Relaxed point defects in Sn2NaK3O6 (C2/m)

Each is one defect in a periodic cell, named by the atoms that it adds and removes. Nearby atoms may have rearranged, and its site needn't be the most stable one. Unless it was free, the lattice is the bulk crystal's, which may come from another functional.

O in place of one K atom (K14Na5O31Sn10, charge -1), loosely relaxed in r2SCAN:
60
Lattice="-7.5468 0 6.119 0 9.7989 0 -6.5915 4.8995 -6.1257" pbc="T T T"
O -5.839 4.934 -5.034
O -5.541 11.625 -4.999
O -7.981 7.337 -3.673
K -4.734 3.404 -3.075
K -4.912 9.682 -3.131
K -7.534 11.134 -3.073
K -7.532 4.901 -3.019
K -10.279 6.448 -3.022
K -5.043 6.58 -3.027
K -10.046 9.559 -3.01
K -10.318 13.166 -3.048
O -3.634 4.963 -1.174
O -12.307 6.703 -1.2
O -11.98 9.819 -1.153
O -3.846 1.847 -1.129
O -6.693 3.075 -1.134
O -9.217 4.897 -1.065
O -3.886 8.039 -1.144
O -9.503 11.614 -1.116
O -12.343 12.915 -1.137
O -6.686 6.707 -1.005
O -9.509 7.997 -1.033
O -6.382 9.833 -1.034
Sn -2.845 3.364 -0.06
Sn -14.055 6.572 -0.064
Sn -8.463 3.265 0.019
Na -11.284 4.912 0.018
Na -5.652 4.927 0.031
Sn -8.466 6.557 0.033
Sn -2.841 6.604 -0.038
Sn -11.263 8.169 -0.004
Sn -5.668 8.185 0.034
Na -8.457 9.802 0.01
Na -2.834 9.812 -0.011
Sn -11.297 11.451 -0.008
Sn -5.634 11.456 0.022
Sn -14.128 13.079 -0.007
O -2.082 4.974 0.975
O -13.044 8.023 1.002
O -1.754 1.858 1.099
O -10.258 3.092 1.145
O -4.573 3.116 1.125
O -7.722 4.897 1.146
O -1.755 8.006 1.139
O -10.588 9.828 1.141
O -4.862 9.825 1.143
O -10.272 6.703 1.179
O -4.573 6.747 1.151
O -7.435 8.02 1.215
O -7.414 11.633 1.173
K -9.466 4.963 3.036
K -6.548 3.417 3.055
K -6.512 6.416 3.059
K -9.468 8.308 3.06
K -6.581 9.81 3.067
K -9.458 11.325 3.063
O -8.593 3.102 4.964
O -8.585 6.768 4.952
O -8.299 9.844 5.019
Na -7.537 4.919 6.112

O in place of one K atom (K14Na5O31Sn10, charge -3), loosely relaxed in r2SCAN:
60
Lattice="-7.5468 0 6.119 0 9.7989 0 -6.5915 4.8995 -6.1257" pbc="T T T"
O -5.764 4.908 -5.255
O -5.559 8.007 -5.022
O -5.575 11.589 -5.029
O -7.529 4.485 -3.054
K -9.706 6.207 -3.097
K -7.538 8.287 -3.072
K -10.309 9.8 -3.072
K -4.774 9.81 -3.059
K -7.543 11.662 -3.067
K -10.004 13.229 -3.109
K -5.08 3.432 -3.025
K -5.364 6.216 -3.033
O -3.659 4.865 -1.154
O -12.332 6.755 -1.18
O -3.985 7.931 -1.233
O -12.348 12.862 -1.17
O -9.526 8.007 -1.112
O -12.036 9.808 -1.131
O -9.515 11.594 -1.104
O -3.895 11.599 -1.147
O -6.768 6.805 -0.996
O -6.407 9.801 -1.045
O -6.638 3.012 -0.911
O -9.333 4.909 -0.876
Sn -2.826 3.262 -0.067
Na -5.72 4.908 -0.058
Sn -2.87 6.503 -0.126
Sn -8.459 3.273 0.02
Na -11.322 4.902 -0.007
Sn -11.316 8.163 -0.008
Sn -0.035 8.167 -0.03
Na -8.481 9.806 0.045
Na -2.779 9.804 0.036
Sn -11.32 11.456 -0.009
Sn -8.506 6.541 0.065
Sn -5.662 8.16 0.059
Sn -5.627 11.405 0.116
O -1.86 7.912 0.896
O -1.73 1.895 0.991
O -2.085 4.906 1.039
O -4.596 6.698 1.141
O -10.598 9.808 1.114
O -4.834 9.766 1.145
O -4.506 3.03 1.222
O -7.703 4.908 1.198
O -10.306 6.751 1.167
O -7.463 8.029 1.241
O -10.285 12.857 1.151
O -7.465 11.559 1.258
K -6.523 3.384 3.04
K -9.588 4.903 2.975
K -9.479 11.323 3.049
K -6.557 6.423 3.06
K -9.518 8.284 3.068
K -6.45 9.805 3.135
O -8.576 3.131 4.867
O -8.58 6.66 4.851
O -8.335 9.804 4.912
Sn -7.541 1.643 6.047
Na -7.561 4.906 6.063

O in place of one K atom (K14Na5O31Sn10, charge +2, atomic moments summing to 0.9 μB), loosely relaxed in r2SCAN:
60
Lattice="-7.5468 0 6.119 0 9.7989 0 -6.5915 4.8995 -6.1257" pbc="T T T"
O -5.889 4.905 -5.017
O -5.554 11.594 -5.017
O -8.189 9.317 -4.754
O -6.162 8.133 -4.744
O -7.264 8.592 -3.959
K -4.755 3.418 -3.07
K -10.246 6.46 -3.081
K -4.841 6.505 -3.091
K -10.19 9.773 -3.069
K -4.818 9.807 -3.069
K -7.555 4.999 -3.025
K -7.519 11.276 -2.993
K -10.343 13.201 -3.046
O -9.444 7.993 -1.162
O -3.932 8.04 -1.215
O -3.959 11.604 -1.186
O -6.715 3.132 -1.11
O -9.26 4.923 -1.08
O -6.669 6.682 -1.109
O -12 9.798 -1.145
O -9.529 11.63 -1.113
O -12.366 12.906 -1.143
O -6.407 9.824 -1.038
O -12.464 6.884 -0.858
O -3.394 4.902 -0.817
Sn -2.867 6.733 -0.091
Sn -11.126 8.236 -0.089
Na -2.905 9.762 -0.081
Sn -0.155 1.518 -0.021
Sn -2.853 3.081 -0.02
Sn -8.506 3.294 0.024
Na -11.329 4.939 0.03
Sn -8.449 6.528 -0.009
Sn -5.713 8.141 -0.022
Na -8.462 9.823 -0.014
Sn -11.304 11.476 -0.01
Sn -5.701 11.5 0.015
Sn -14.126 13.033 -0.007
Na -5.629 4.906 0.056
O -1.902 1.614 1.054
O -10.293 3.105 1.15
O -7.747 4.915 1.148
O -10.302 6.769 1.122
O -4.547 6.754 1.119
O -7.437 7.992 1.143
O -10.609 9.798 1.126
O -4.939 9.804 1.054
O -4.579 3.08 1.15
O -1.777 7.94 1.15
O -7.444 11.633 1.156
K -6.537 6.424 3.03
K -9.396 8.276 3.013
K -9.465 11.291 3.009
K -6.596 3.367 3.084
K -9.506 4.912 3.057
K -6.563 9.829 3.07
O -8.644 3.014 4.974
O -8.623 6.704 4.983
O -8.319 9.723 4.962
Na -7.508 4.922 5.921

O in place of one Na atom (K15Na4O31Sn10, charge +1), loosely relaxed in r2SCAN:
60
Lattice="-7.5468 0 6.119 0 9.7989 0 -6.5915 4.8995 -6.1257" pbc="T T T"
O -5.828 4.833 -4.991
O -5.437 7.824 -4.887
O -5.52 11.668 -4.938
K -7.537 4.903 -3.062
K -10.331 6.395 -3.066
K -7.499 8.294 -3.13
K -4.746 9.788 -3.13
K -7.528 11.299 -3.115
K -4.713 3.396 -3.019
K -4.67 6.354 -2.971
K -10.483 9.835 -2.961
O -6.707 3.074 -1.161
O -6.723 6.716 -1.164
O -12.487 9.489 -1.159
O -3.813 1.874 -1.123
O -9.23 4.884 -1.113
O -3.52 4.884 -1.099
O -12.294 6.616 -1.132
O -9.588 7.984 -1.141
O -3.894 8 -1.132
O -6.398 9.795 -1.146
O -9.63 11.613 -1.12
O -12.376 12.841 -1.148
Na -8.512 9.786 -0.051
Sn -8.476 3.252 -0.017
Na -11.274 4.866 0.024
Na -5.667 4.92 -0.012
Sn -8.465 6.527 -0.01
Sn -2.827 6.575 0.027
Sn -0.032 8.129 0.013
Sn -5.661 8.16 -0.017
Na -2.823 9.818 -0.026
Sn -5.674 11.413 -0.04
Sn -2.928 3.333 0.113
Sn -14.015 6.478 0.057
Sn -11.304 8.018 0.055
Sn -11.33 11.57 0.104
O -10.669 9.808 0.946
O -1.728 1.908 0.989
O -7.712 4.876 1.085
O -4.635 6.714 1.131
O -7.445 7.991 1.112
O -4.911 9.818 1.085
O -7.482 11.549 1.072
O -10.225 3.122 1.197
O -4.662 3.064 1.155
O -2.219 4.923 1.206
O -10.199 6.674 1.179
O -1.793 8.018 1.174
K -6.529 3.251 2.865
K -3.785 8.273 3.044
K -9.472 8.382 3.03
K -6.591 9.745 3.05
K -9.35 4.965 3.102
K -6.682 6.41 3.068
K -9.384 11.414 3.125
O -8.108 3.287 4.926
O -8.695 6.873 4.943
O -8.265 9.871 5.023
O -7.376 4.579 5.227

O in place of one Na atom (K15Na4O31Sn10, charge +3), loosely relaxed in r2SCAN:
60
Lattice="-7.5468 0 6.119 0 9.7989 0 -6.5915 4.8995 -6.1257" pbc="T T T"
Sn -6.584 13.029 -6.094
O -5.789 4.832 -4.972
O -5.452 7.847 -4.919
O -5.506 11.659 -4.948
K -7.529 4.889 -3.053
K -10.313 6.384 -3.088
K -7.512 8.301 -3.122
K -4.71 9.807 -3.112
K -7.526 11.307 -3.096
K -4.719 3.389 -2.997
K -4.686 6.371 -2.964
K -10.526 9.837 -2.919
O -6.706 6.727 -1.167
O -3.808 1.882 -1.102
O -6.699 3.071 -1.143
O -9.225 4.891 -1.107
O -3.526 4.897 -1.09
O -12.344 6.693 -1.148
O -9.601 7.968 -1.143
O -3.843 7.987 -1.121
O -12.71 9.605 -1.108
O -6.382 9.792 -1.149
O -9.616 11.63 -1.106
O -12.37 12.839 -1.142
Na -8.508 9.793 -0.066
Sn -8.46 3.259 -0.012
Na -11.258 4.874 0.011
Na -5.675 4.913 -0.018
Sn -8.446 6.517 -0.024
Sn -5.656 8.175 -0.025
Na -2.814 9.822 -0.032
Sn -5.669 11.41 -0.029
Sn -2.969 3.344 0.125
Sn -14.008 6.428 0.076
Sn -2.848 6.549 0.052
Sn -11.272 7.997 0.076
Sn -11.294 11.607 0.12
O -1.693 1.942 0.931
O -10.7 9.796 0.893
O -7.708 4.888 1.087
O -4.647 6.718 1.126
O -7.451 8.002 1.084
O -1.772 7.999 1.123
O -4.891 9.805 1.073
O -7.477 11.547 1.077
O -10.206 3.139 1.214
O -4.676 3.063 1.179
O -2.236 4.923 1.229
O -10.198 6.666 1.176
K -6.549 3.265 2.869
K -9.414 4.977 3.039
K -6.668 6.457 3.006
K -3.762 8.269 3.045
K -9.437 8.369 3.033
K -6.574 9.757 3.03
K -9.362 11.442 3.159
O -8.122 3.55 4.993
O -8.636 6.755 4.973
O -8.242 9.839 5.026
O -7.396 4.615 5.55

O in place of one Na atom (K15Na4O31Sn10, charge -1), loosely relaxed in r2SCAN:
60
Lattice="-7.5468 0 6.119 0 9.7989 0 -6.5915 4.8995 -6.1257" pbc="T T T"
Sn -6.577 13.048 -6.092
O -5.813 4.891 -4.975
O -5.475 7.908 -4.927
O -5.488 11.687 -4.936
K -7.532 4.896 -3.054
K -10.352 6.424 -3.052
K -7.498 8.308 -3.104
K -4.762 9.802 -3.117
K -7.492 11.296 -3.109
K -4.681 3.387 -3.024
K -4.692 6.411 -3.003
O -3.852 1.819 -1.116
O -6.682 3.083 -1.147
O -9.228 4.903 -1.125
O -3.574 4.899 -1.096
O -12.34 6.714 -1.136
O -6.7 6.72 -1.146
O -9.503 7.987 -1.149
O -3.878 8.005 -1.127
O -11.887 9.822 -1.129
O -6.39 9.792 -1.097
O -9.502 11.631 -1.14
O -12.353 12.895 -1.147
Sn -8.471 3.261 -0.014
Sn -2.843 3.299 0.043
Na -11.291 4.899 0.004
Na -5.653 4.915 0.027
Sn -8.476 6.546 -0.005
Sn -2.779 6.54 0.004
Sn -5.634 8.145 0.015
Sn -11.315 8.192 -0.006
Na -8.481 9.791 -0.027
Na -2.802 9.799 0
Sn -11.319 11.441 0.005
Sn -5.644 11.431 -0.001
Sn -14.068 6.535 0.055
O -1.752 1.848 1.134
O -10.244 3.088 1.125
O -4.611 3.078 1.148
O -7.728 4.893 1.087
O -2.145 4.902 1.15
O -10.249 6.735 1.12
O -4.593 6.708 1.135
O -10.546 9.81 1.138
O -4.898 9.805 1.122
O -7.428 11.594 1.12
O -7.408 7.961 1.158
O -1.771 7.998 1.198
K -6.536 3.343 3.038
K -9.528 4.938 2.971
K -9.445 8.325 3.031
K -9.42 11.291 2.995
K -3.772 4.942 3.052
K -3.801 8.254 3.068
K -6.601 9.761 3.075
K -6.761 6.287 3.254
O -8.659 2.953 4.899
O -8.01 4.309 4.865
O -8.669 6.922 4.956
O -8.256 9.851 5.059

O in place of one Na atom (K15Na4O31Sn10, charge -3), loosely relaxed in r2SCAN:
60
Lattice="-7.5468 0 6.119 0 9.7989 0 -6.5915 4.8995 -6.1257" pbc="T T T"
O -5.891 4.942 -5.023
O -5.501 11.755 -4.974
O -5.224 7.741 -4.528
K -7.392 8.315 -3.188
K -4.545 3.34 -3.057
K -7.538 4.956 -3.091
K -10.21 9.727 -3.114
K -4.759 9.834 -3.091
K -7.462 11.348 -3.124
K -10.346 6.443 -3.041
K -4.729 6.202 -2.872
O -11.753 10.064 -1.347
O -6.682 3.141 -1.151
O -12.231 6.532 -1.193
O -9.439 11.711 -1.153
O -12.364 12.983 -1.166
O -9.21 4.932 -1.133
O -6.751 6.747 -1.107
O -9.586 8.02 -1.122
O -3.919 8.008 -1.094
O -6.464 9.8 -1.086
O -4.021 11.554 -1.109
O -3.626 4.937 -1.044
Na -8.574 9.81 -0.07
Sn -11.322 11.519 -0.055
Sn -8.461 3.326 -0.013
Sn -2.858 3.273 -0.027
Sn -8.554 6.601 0.013
Sn -2.807 6.563 0.034
Sn -5.687 8.173 0.028
Sn -0.008 8.23 0.002
Sn -11.576 8.266 -0.034
Na -2.819 9.86 -0.034
Sn -5.698 11.448 0.016
Na -5.669 4.93 0.062
Na -11.316 4.955 0.077
O -1.773 1.883 1.135
O -10.233 3.126 1.118
O -7.724 4.926 1.112
O -2.082 4.929 1.081
O -4.935 9.809 1.137
O -10.65 9.854 1.058
O -7.436 11.64 1.133
O -4.622 3.094 1.153
O -10.215 6.675 1.162
O -4.629 6.733 1.172
O -7.456 8.038 1.171
O -1.812 8.032 1.188
K -9.371 11.153 2.848
K -9.618 8.272 3.015
K -6.597 3.4 3.13
K -6.682 6.432 3.148
K -3.812 8.287 3.09
K -6.617 9.8 3.098
K -9.322 4.924 3.194
O -9.11 2.842 4.659
O -8.676 6.888 4.955
O -8.308 9.856 5.014
O -6.991 3.711 5.592
Sn -7.526 1.818 6.06

O in place of one Na atom (K15Na4O31Sn10, charge +2, atomic moments summing to 0.9 μB), loosely relaxed in r2SCAN:
60
Lattice="-7.5468 0 6.119 0 9.7989 0 -6.5915 4.8995 -6.1257" pbc="T T T"
Sn -6.599 13.024 -6.104
O -5.799 4.824 -4.973
O -5.441 7.833 -4.911
O -5.508 11.66 -4.948
K -7.532 4.892 -3.054
K -10.315 6.387 -3.078
K -7.507 8.298 -3.122
K -4.722 9.796 -3.118
K -7.53 11.306 -3.103
K -4.721 3.389 -2.999
K -4.684 6.364 -2.96
K -10.519 9.845 -2.94
O -6.711 6.722 -1.167
O -6.392 9.797 -1.152
O -3.805 1.883 -1.107
O -6.698 3.073 -1.145
O -9.227 4.891 -1.109
O -3.524 4.889 -1.096
O -12.329 6.667 -1.14
O -9.606 7.98 -1.144
O -3.86 7.99 -1.127
O -12.681 9.587 -1.117
O -9.621 11.632 -1.107
O -12.368 12.848 -1.142
Na -8.511 9.794 -0.06
Sn -8.459 3.268 -0.007
Na -11.262 4.874 0.013
Na -5.666 4.921 -0.014
Sn -8.444 6.521 -0.016
Sn -2.839 6.556 0.041
Sn -5.655 8.173 -0.021
Na -2.821 9.819 -0.028
Sn -5.673 11.403 -0.03
Sn -2.956 3.346 0.127
Sn -14.003 6.437 0.082
Sn -11.278 7.996 0.076
Sn -11.302 11.605 0.118
O -1.699 1.931 0.945
O -10.698 9.8 0.899
O -7.7 4.886 1.1
O -4.64 6.721 1.131
O -7.456 8.006 1.093
O -1.774 8.005 1.136
O -4.895 9.814 1.085
O -7.482 11.554 1.082
O -10.212 3.139 1.217
O -4.672 3.062 1.177
O -2.221 4.921 1.218
O -10.193 6.666 1.18
K -6.534 3.258 2.875
K -6.665 6.458 3.014
K -3.766 8.274 3.041
K -9.456 8.377 3.039
K -6.582 9.75 3.034
K -9.402 4.986 3.054
K -9.362 11.446 3.156
O -8.644 6.791 4.946
O -8.111 3.507 4.978
O -8.248 9.858 5.024
O -7.395 4.607 5.517

O in place of one Na atom (K15Na4O31Sn10, charge -2, atomic moments summing to 0.9 μB), loosely relaxed in r2SCAN:
60
Lattice="-7.5468 0 6.119 0 9.7989 0 -6.5915 4.8995 -6.1257" pbc="T T T"
O -6.112 8.398 -5.631
O -5.915 4.963 -5.087
O -5.515 11.763 -5.007
O -4.651 7.983 -4.214
K -7.261 8.314 -3.294
K -4.623 3.373 -3.102
K -7.59 4.902 -3.142
K -4.695 10.096 -3.065
K -7.517 11.308 -3.139
K -10.381 6.484 -3.046
K -10.316 9.776 -3.045
K -4.872 6.166 -2.819
O -6.692 3.12 -1.194
O -9.219 4.918 -1.183
O -6.748 6.749 -1.15
O -11.981 9.871 -1.198
O -9.511 11.687 -1.21
O -12.38 12.943 -1.217
O -3.923 1.844 -1.116
O -3.582 4.897 -1.092
O -12.365 6.706 -1.147
O -9.57 8.03 -1.139
O -3.917 7.984 -1.097
O -6.41 9.828 -1.115
Sn -8.485 3.305 -0.054
Na -8.507 9.822 -0.085
Sn -11.338 11.485 -0.079
Sn -2.824 3.282 -0.008
Na -5.662 4.912 0.042
Na -11.335 4.955 -0.015
Sn -2.826 6.541 0.01
Sn -8.507 6.578 -0.046
Sn -5.677 8.181 -0.001
Na -2.865 9.809 -0.038
Sn -5.671 11.479 -0.003
Sn -11.409 8.232 0.059
O -10.512 9.941 1.015
O -1.844 1.799 1.114
O -10.262 3.143 1.072
O -4.638 3.112 1.144
O -7.718 4.903 1.065
O -2.16 4.918 1.125
O -10.175 6.621 1.069
O -7.44 8.028 1.128
O -1.798 8.005 1.139
O -4.927 9.832 1.108
O -7.439 11.657 1.109
O -4.641 6.722 1.151
K -9.395 11.264 2.892
K -9.694 8.264 2.99
K -3.812 8.311 3.029
K -6.646 9.802 3.024
K -9.411 4.947 3.064
K -6.682 6.432 3.078
K -6.661 3.434 3.151
O -8.82 2.956 4.775
O -8.679 6.815 4.922
O -8.355 9.786 4.938
Sn -7.647 1.661 5.986
Sn -7.575 8.167 6.067

O in place of one Sn atom (K15Na5O31Sn9, charge +2, atomic moments summing to 1.6 μB), loosely relaxed in r2SCAN:
60
Lattice="-7.5468 0 6.119 0 9.7989 0 -6.5915 4.8995 -6.1257" pbc="T T T"
Sn -6.574 12.931 -6.097
O -5.768 4.672 -4.963
O -5.512 11.511 -4.979
K -7.598 4.935 -3.145
K -4.787 6.411 -3.103
K -7.52 8.289 -3.1
K -10.34 13.138 -3.079
K -4.732 3.317 -3.011
K -4.644 9.835 -2.992
K -7.545 11.321 -3.034
O -3.612 4.92 -1.152
O -6.678 6.705 -1.192
O -9.445 7.992 -1.231
O -3.865 7.983 -1.174
O -3.886 1.829 -1.096
O -6.695 3.075 -1.112
O -9.232 4.895 -1.113
O -11.996 9.772 -1.089
O -6.386 9.784 -1.125
O -9.512 11.603 -1.114
O -12.351 12.852 -1.131
O -12.442 6.793 -0.97
Sn -8.416 6.506 -0.054
O -13.496 6.969 -0.057
Sn -8.463 3.254 0.01
Sn -2.938 3.329 -0.002
Na -11.312 4.868 0.025
Na -5.68 4.905 -0.025
Sn -2.84 6.555 -0.021
Sn -5.646 8.149 -0.022
Sn -11.044 8.307 -0.029
Na -8.391 9.834 0
Na -2.824 9.809 0.039
Sn -5.674 11.404 0.017
Sn -11.266 11.476 0.015
O -13.056 7.898 0.907
O -10.277 6.751 1.045
O -7.723 4.899 1.106
O -2.093 4.906 1.067
O -4.61 6.702 1.103
O -1.765 7.937 1.131
O -7.444 7.958 1.102
O -4.926 9.775 1.125
O -10.244 3.091 1.16
O -4.63 3.065 1.198
O -10.488 9.843 1.161
O -7.421 11.606 1.174
O -2.205 1.88 1.317
K -9.522 4.995 2.934
K -3.763 4.93 3.022
K -6.567 6.414 3.034
K -9.437 8.205 3.018
K -6.663 9.722 3.041
K -6.666 3.403 3.082
K -9.388 11.323 3.114
K -3.976 1.466 3.191
O -8.769 3.327 4.885
O -8.588 6.675 4.958
O -8.386 9.557 4.984
Na -7.555 4.887 6.079

O in place of one Sn atom (K15Na5O31Sn9, charge -2, atomic moments summing to 1.7 μB), loosely relaxed in r2SCAN:
60
Lattice="-7.5468 0 6.119 0 9.7989 0 -6.5915 4.8995 -6.1257" pbc="T T T"
Sn -6.574 13.052 -6.105
Na -6.532 9.726 -6.048
O -5.522 11.516 -5.001
O -5.762 4.59 -4.879
O -5.275 8.253 -4.803
K -7.616 5.03 -3.273
K -4.801 6.35 -3.217
K -7.358 8.264 -3.223
K -7.489 11.335 -3.09
K -4.687 3.282 -3.03
K -10.375 6.424 -3.045
K -10.311 9.766 -3.009
K -4.568 9.875 -2.983
O -12.093 6.841 -1.282
O -6.705 6.716 -1.167
O -3.904 7.942 -1.164
O -9.511 11.63 -1.158
O -12.311 12.872 -1.161
O -3.897 1.831 -1.057
O -6.716 3.072 -1.135
O -9.211 4.893 -1.144
O -3.586 4.858 -1.084
O -9.468 8.03 -1.136
O -12.028 9.84 -1.131
O -6.393 9.802 -1.12
Sn -8.491 3.269 -0.017
Na -5.704 4.919 -0.045
Na -11.446 4.964 -0.001
Sn -8.483 6.549 -0.046
Sn -2.826 6.539 -0.012
Sn -5.656 8.148 -0.011
Sn -11.293 8.206 0.032
Na -8.451 9.802 -0.007
Na -2.708 9.882 0.024
Sn -11.299 11.449 0.008
Sn -5.699 11.426 0.032
Sn -2.973 3.281 0.156
O -7.747 4.91 1.097
O -2.099 4.926 1.131
O -10.236 6.663 1.084
O -4.623 6.692 1.129
O -7.421 7.974 1.126
O -1.83 7.955 1.143
O -4.943 9.785 1.123
O -10.441 9.866 1.09
O -10.227 3.084 1.157
O -4.788 3.148 1.184
O -7.461 11.612 1.157
O -2.104 1.93 1.291
K -9.526 4.932 2.984
K -9.498 8.159 3.001
K -3.776 8.273 3.046
K -6.637 3.423 3.087
K -6.623 6.447 3.078
K -9.354 11.259 3.111
K -6.552 9.903 3.228
O -8.426 9.472 4.845
O -8.669 3.236 4.896
O -8.594 6.609 5.002
O -7.852 2.194 5.36

O in place of one Sn atom (K15Na5O31Sn9, charge -4), loosely relaxed in r2SCAN:
60
Lattice="-7.5468 0 6.119 0 9.7989 0 -6.5915 4.8995 -6.1257" pbc="T T T"
Sn -6.586 13.011 -6.101
O -5.523 11.474 -4.997
O -5.74 4.508 -4.824
O -5.202 8.247 -4.716
K -7.611 5.017 -3.287
K -4.813 6.332 -3.188
K -7.332 8.26 -3.241
K -10.328 6.409 -3.058
K -7.459 11.313 -3.097
K -4.591 3.249 -3
K -10.31 9.722 -2.992
K -4.542 9.887 -2.977
O -1.546 3.446 -1.403
O -11.941 6.82 -1.295
O -9.179 4.877 -1.162
O -6.68 6.706 -1.161
O -9.366 8.062 -1.154
O -9.49 11.625 -1.168
O -6.709 3.063 -1.138
O -3.705 4.923 -1.054
O -3.91 7.958 -1.126
O -6.387 9.787 -1.103
O -12.017 9.861 -1.13
O -12.286 12.861 -1.137
O -3.935 11.557 -1.029
Sn -8.479 6.557 -0.069
Sn -8.487 3.265 -0.015
Na -5.71 4.909 -0.008
Na -11.47 4.985 -0.004
Sn -2.838 6.513 0.006
Sn -5.651 8.141 0.022
Sn -11.323 8.163 0.007
Na -8.438 9.799 0.008
Na -2.638 9.882 0.013
Sn -11.29 11.43 0.019
Sn -2.93 3.26 0.106
Sn -5.693 11.415 0.056
O -10.221 3.081 1.148
O -7.746 4.914 1.089
O -10.203 6.669 1.069
O -7.418 7.959 1.132
O -10.418 9.859 1.073
O -4.761 3.135 1.164
O -2.124 4.916 1.164
O -4.643 6.69 1.178
O -1.853 7.928 1.187
O -4.982 9.775 1.179
O -7.459 11.619 1.15
O -2.079 1.928 1.291
K -9.585 5.026 2.929
K -9.535 8.16 3.004
K -6.565 3.477 3.071
K -6.682 6.478 3.128
K -3.813 8.28 3.073
K -9.324 11.25 3.196
K -6.576 10.078 3.391
O -8.423 9.335 4.849
O -7.869 2.583 4.943
O -8.614 6.535 5.036
Na -7.533 4.606 6.105

O in place of one Sn atom (K15Na5O31Sn9, charge -6), loosely relaxed in r2SCAN:
60
Lattice="-7.5468 0 6.119 0 9.7989 0 -6.5915 4.8995 -6.1257" pbc="T T T"
O -5.569 11.517 -5.084
O -5.725 4.516 -4.845
O -4.352 7.792 -3.801
K -7.088 8.141 -3.499
K -7.698 5.029 -3.4
K -4.504 3.142 -3.087
K -7.529 11.25 -3.061
K -10.331 9.523 -3.02
K -4.665 9.974 -3.006
K -5.063 5.888 -2.79
O -8.949 7.965 -1.557
O -12.132 10.016 -1.356
O -11.845 6.746 -1.274
O -6.698 3.057 -1.151
O -9.127 4.807 -1.243
O -9.477 11.604 -1.213
O -12.345 12.927 -1.215
O -6.387 9.806 -1.073
O -3.976 11.525 -1.068
O -6.554 6.622 -1.025
O -3.894 8.029 -0.967
O -3.738 4.942 -0.948
Sn -8.436 6.568 -0.225
Na -8.534 9.708 -0.137
Sn -11.348 11.4 -0.138
Sn -8.477 3.249 -0.026
Sn -2.8 3.238 -0.049
Na -11.382 4.921 -0.024
Na -2.729 9.86 -0.048
Sn -2.89 6.539 0.063
Sn -5.666 8.17 0.056
Sn -5.68 11.434 0.07
Na -5.7 4.861 0.162
Sn -11.733 7.953 0.338
O -13.667 8.132 0.309
O -10.079 6.654 0.862
O -10.595 9.793 0.91
O -10.271 12.834 1.047
O -7.789 4.866 1.093
O -2.086 4.938 1.129
O -7.442 8.037 1.107
O -2.106 1.864 1.184
O -4.736 3.098 1.153
O -1.827 7.951 1.201
O -4.969 9.787 1.206
O -7.48 11.594 1.153
O -4.658 6.703 1.27
K -9.716 5.156 2.879
K -9.522 8.172 2.908
K -3.726 1.544 3.019
K -6.749 6.459 2.992
K -9.378 11.146 3
K -3.814 8.274 3.083
K -6.527 10.001 3.296
K -6.884 3.29 3.58
O -9.239 3.325 4.426
O -8.419 9.499 4.821
O -8.727 6.707 4.963
Na -7.681 5.092 5.918
Sn -7.571 8.206 6.088

O in place of one Sn atom (K15Na5O31Sn9, charge +1, atomic moments summing to 2.5 μB), loosely relaxed in r2SCAN:
60
Lattice="-7.5468 0 6.119 0 9.7989 0 -6.5915 4.8995 -6.1257" pbc="T T T"
Sn -6.591 12.936 -6.102
O -5.516 11.489 -4.996
O -5.784 4.632 -4.947
K -7.613 4.937 -3.163
K -4.798 6.392 -3.118
K -7.508 8.289 -3.124
K -7.539 11.321 -3.051
K -10.349 13.138 -3.072
K -4.726 3.304 -3.019
K -4.65 9.824 -3
O -6.687 6.712 -1.184
O -9.438 7.996 -1.227
O -3.883 7.978 -1.177
O -6.707 3.074 -1.114
O -9.244 4.9 -1.113
O -3.656 4.938 -1.141
O -11.981 9.783 -1.105
O -6.395 9.792 -1.128
O -9.51 11.604 -1.118
O -3.901 11.609 -1.111
O -12.344 12.849 -1.136
O -12.371 6.813 -0.972
Sn -8.472 3.257 0.012
Sn -2.906 3.328 -0.039
Na -11.342 4.878 0.042
Na -5.684 4.901 -0.016
Sn -8.421 6.504 -0.043
Sn -2.845 6.543 -0.022
O -13.446 6.978 -0.037
Sn -5.648 8.164 -0.018
Sn -11.044 8.312 -0.027
Na -8.396 9.839 0.005
Na -2.799 9.812 0.02
Sn -5.663 11.413 0.022
Sn -11.274 11.471 0.01
O -13.001 7.949 0.927
O -7.732 4.896 1.115
O -2.096 4.91 1.076
O -4.625 6.715 1.11
O -10.253 6.759 1.056
O -1.792 7.933 1.139
O -7.441 7.963 1.107
O -4.922 9.78 1.134
O -10.247 3.085 1.161
O -4.631 3.078 1.172
O -10.482 9.845 1.165
O -7.422 11.612 1.171
O -2.162 1.881 1.275
K -3.776 4.925 3.001
K -9.534 4.978 2.967
K -6.586 6.408 3.046
K -9.436 8.211 3.046
K -6.709 3.387 3.127
K -6.645 9.748 3.073
K -3.943 1.491 3.151
K -9.383 11.307 3.154
O -8.79 3.309 4.87
O -8.598 6.659 4.96
O -8.363 9.549 4.99
Na -7.573 4.857 6.047
